Relaxed surfaces of SeAl2Ge7 (I-4m2)

Miller indices refer to the conventional cell with roughly a = 4.0 Å, c = 28.3 Å. A slab's termination, or an adsorbate's site, needn't be the most stable one. Unless it was free, the lattice is the bulk crystal's, which may come from another functional.

A (001) slab (4 Al, 14 Ge and 2 Se atoms), relaxed in r2SCAN+rVV10:
20
Lattice="5.7307 0 0 0 5.7307 0 0 0 27.9794" pbc="T T F"
Se 0 0 6.84
Al 1.134 1.135 8.54
Al 4.597 4.595 8.54
Ge 2.865 0 9.76
Ge 0 2.865 9.763
Ge 4.287 1.442 11.185
Ge 1.444 4.289 11.185
Ge 0 0 12.573
Ge 2.865 2.865 12.609
Ge 1.417 1.433 13.99
Ge 4.314 4.298 13.99
Ge 2.865 0 15.37
Ge 0 2.865 15.406
Ge 4.287 1.423 16.795
Ge 1.444 4.307 16.795
Ge 0 0 18.216
Ge 2.865 2.865 18.219
Al 1.134 1.73 19.439
Al 4.597 4.001 19.439
Se 0 2.865 21.139

A (001) slab (4 Al, 14 Ge and 2 Se atoms), relaxed in r2SCAN+rVV10 with the first 8 atoms held:
20
Lattice="4.0522 0 0 0 8.1044 0 0 0 26.446" pbc="T T F"
Ge 0 2.026 11.193
Ge 0 6.078 11.193
Ge 0 0 12.593
Ge 0 4.052 12.593
Ge 2.026 0 13.99
Ge 2.026 4.052 13.99
Ge 2.026 2.026 15.387
Ge 2.026 6.078 15.387
Se 0 0.017 6.949
Se 0 4.036 6.949
Al 2.026 0 8.223
Al 2.026 4.052 8.223
Ge 2.026 2.026 9.807
Ge 2.026 6.078 9.804
Ge 0 2.027 16.771
Ge 0 6.078 16.879
Ge 0 0.134 18.27
Ge 0 3.92 18.272
Al 2.026 4.809 19.183
Al 2.026 7.35 19.181

A (112) slab (8 Al, 28 Ge and 4 Se atoms), relaxed in r2SCAN+rVV10:
40
Lattice="5.7307 0 0 0 14.3485 0 0 0 24.5925" pbc="T T F"
Ge 5.206 8.11 6.926
Ge 1.178 3.04 7.289
Al 5.132 1.309 7.771
Ge 3.497 9.742 7.904
Se 0.15 13.247 8.038
Ge 4.519 6.316 8.436
Ge 2.849 1.651 8.569
Ge 1.32 8.716 8.649
Ge 5.705 4.268 9.133
Al 4.379 11.697 9.106
Al 1.498 0.049 9.764
Ge 2.659 7.011 9.825
Ge 5.62 9.889 10.307
Ge 4.142 2.793 10.367
Ge 1.278 5.351 10.927
Se 2.84 12.562 10.9
Ge 5.67 1.097 11.368
Ge 4.165 8.225 11.419
Al 1.362 10.811 12.039
Ge 2.724 3.78 12.1
Ge 5.589 6.563 12.493
Al 4.227 13.88 12.554
Ge 1.3 2.118 13.173
Ge 2.804 9.246 13.225
Ge 4.143 4.992 13.665
Se 5.706 12.13 13.693
Ge 1.277 7.55 14.226
Ge 2.755 0.454 14.286
Ge 5.524 3.332 14.767
Al 4.364 10.295 14.829
Ge 2.84 6.075 15.459
Al 1.513 12.994 15.487
Ge 4.186 1.627 15.944
Ge 5.714 8.692 16.024
Ge 1.654 4.027 16.157
Se 3.015 11.444 16.554
Ge 0.631 0.601 16.689
Al 2.267 9.034 16.822
Ge 4.043 7.303 17.304
Ge 2.341 2.233 17.667

A (107) slab (16 Al, 56 Ge and 8 Se atoms), relaxed in r2SCAN+rVV10 with the first 28 atoms held:
80
Lattice="8.1044 0 0 -2.0261 19.9704 0 0 0 25.3312" pbc="T T F"
Ge 2.026 10 10.812
Ge 6.078 10 10.812
Ge 0 15.831 10.938
Ge 4.052 15.831 10.938
Ge 0 13.408 11.372
Ge 4.052 13.408 11.372
Ge 2.026 19.246 11.505
Ge 6.078 19.246 11.505
Ge 2.026 16.816 11.932
Ge 6.078 16.816 11.932
Se 2.026 2.704 12.085
Se 6.078 2.704 12.085
Al 2.026 0.185 12.423
Al 6.078 0.185 12.423
Ge 0 6.132 12.666
Ge 4.052 6.132 12.666
Al 0 3.783 13.174
Al 4.052 3.783 13.174
Ge 2.026 9.547 13.233
Ge 6.078 9.547 13.233
Ge 2.026 7.122 13.665
Ge 6.078 7.122 13.665
Ge 0 12.953 13.791
Ge 4.052 12.953 13.791
Ge 0 10.53 14.225
Ge 4.052 10.53 14.225
Ge 2.026 16.368 14.357
Ge 6.078 16.368 14.357
Ge 0.112 12.244 6.278
Ge 6.132 15.039 7.101
Ge -0.041 18.561 7.651
Al -0.056 10.452 7.831
Ge 2.048 12.607 7.924
Ge 6.202 12.645 7.925
Ge 0.013 2.09 8.139
Al 4.166 11.203 8.068
Ge 2.034 15.052 8.122
Ge 4.246 16.101 8.457
Ge -0.14 16.171 8.473
Ge 4.128 18.545 8.696
Ge 1.868 19.521 9.004
Ge -1.834 19.735 9.022
Se 2.025 5.54 9.17
Se 6.072 5.522 9.179
Ge 4.071 1.966 9.262
Al 1.828 3.084 9.467
Al 6.315 3.064 9.491
Ge 4.05 9.131 9.608
Ge -0.012 8.992 9.791
Al -0.006 6.531 10.202
Al 4.048 6.625 10.197
Ge 1.998 12.417 10.427
Ge 6.111 12.404 10.396
Ge 6.082 13.964 14.745
Ge 2.027 13.953 14.799
Se 0.026 19.802 14.913
Se 4.079 19.822 14.921
Al -0.006 17.297 15.281
Al 4.06 17.308 15.281
Al 0.042 1.133 15.369
Ge 4.19 3.121 15.641
Ge -0.067 3.496 15.715
Ge 2.157 4.367 16.128
Ge 6.246 6.665 16.129
Ge 1.948 6.828 16.175
Al 4.062 0.646 16.336
Ge 4.159 7.818 16.577
Ge 0.172 10.081 16.702
Ge 3.958 10.263 16.724
Ge 6.01 4.301 16.96
Ge 6.175 11.266 17.144
Ge 2.052 13.461 17.264
Ge 6.111 13.729 17.262
Ge -0.023 7.696 17.518
Al 0.141 14.864 17.588
Al 3.97 14.853 17.592
Se 0.002 17.294 17.721
Se 4.09 17.288 17.718
Ge 2.012 11.104 18.1
Ge 2.045 18.74 18.393

A (118) slab (20 Al, 70 Ge and 10 Se atoms), relaxed in r2SCAN+rVV10:
100
Lattice="5.7307 0 0 0 36.2784 0 0 0 25.0244" pbc="T T F"
Ge 0.457 0.658 7.174
Ge 3.122 18.799 7.206
Ge 4.803 7.196 7.251
Ge 2.252 23.132 7.459
Ge 5.273 4.834 7.774
Ge 4.587 2.486 7.871
Se 2.727 14.48 7.939
Ge 1.715 20.772 7.949
Ge 2.607 10.19 7.953
Se 0.032 32.655 7.986
Al 1.772 16.881 8.133
Ge 0.232 28.506 8.064
Al 4.793 35.071 8.139
Al 1.685 12.334 8.635
Ge 1.039 8.295 8.719
Al 4.825 30.545 8.813
Ge 0.25 24.31 8.914
Ge 2.919 6.58 9.054
Ge 4.836 26.54 9.06
Ge 4.092 22.703 9.245
Ge 1.443 4.602 9.36
Ge 2.801 2.561 9.543
Ge 4.16 18.665 9.512
Ge 5.53 20.69 9.463
Ge 1.381 0.562 9.574
Ge 5.616 16.69 9.662
Ge 2.905 34.884 9.665
Al 4.153 14.744 9.927
Al 1.471 32.945 9.964
Al 3.85 10.51 10.152
Se 5.471 12.607 10.174
Al 1.428 28.677 10.225
Se 2.865 30.813 10.304
Ge 2.945 26.77 10.644
Ge 5.489 8.756 10.787
Ge 1.423 24.84 11.064
Ge 4.13 6.759 11.173
Ge 5.652 4.814 11.341
Ge 2.843 22.844 11.329
Ge 1.354 20.88 11.429
Ge 4.271 2.78 11.525
Ge 2.766 18.852 11.538
Ge 5.689 0.76 11.585
Ge 1.322 16.854 11.676
Ge 4.29 35.018 11.728
Ge 2.695 14.824 11.879
Ge 0.044 33.028 11.935
Al 1.201 12.911 12.297
Al 4.37 31.096 12.384
Se 2.676 10.897 12.512
Se 0.135 29.036 12.512
Al 4.37 26.977 12.64
Al 1.201 8.884 12.727
Ge 2.695 6.971 13.146
Ge 0.044 25.045 13.09
Ge 1.322 4.94 13.349
Ge 4.29 23.055 13.297
Ge 5.689 21.035 13.44
Ge 2.766 2.943 13.486
Ge 4.271 19.015 13.5
Ge 1.354 0.915 13.596
Ge 5.652 16.98 13.683
Ge 2.843 35.229 13.696
Ge 4.13 15.035 13.851
Ge 1.423 33.233 13.961
Ge 5.489 13.038 14.237
Ge 2.945 31.303 14.38
Se 2.865 27.26 14.72
Se 5.471 9.187 14.85
Al 1.428 29.396 14.799
Al 3.85 11.284 14.873
Al 4.153 7.05 15.098
Al 1.471 25.128 15.061
Ge 5.616 5.105 15.362
Ge 2.905 23.189 15.359
Ge 4.16 3.129 15.513
Ge 2.801 19.234 15.482
Ge 1.381 21.233 15.45
Ge 5.53 1.105 15.562
Ge 1.443 17.193 15.664
Ge 4.092 35.37 15.779
Ge 2.919 15.215 15.97
Ge 4.836 31.533 15.965
Ge 0.25 33.763 16.11
Al 4.825 27.528 16.211
Ge 1.039 13.499 16.305
Al 1.685 9.46 16.389
Al 1.772 4.913 16.892
Al 4.793 23.002 16.885
Se 0.032 25.418 17.039
Ge 0.232 29.567 16.96
Ge 1.715 1.022 17.075
Se 2.727 7.315 17.085
Ge 2.607 11.605 17.072
Ge 4.587 19.308 17.153
Ge 5.273 16.961 17.251
Ge 2.252 34.941 17.566
Ge 3.122 2.995 17.818
Ge 4.803 14.599 17.773
Ge 0.457 21.137 17.85
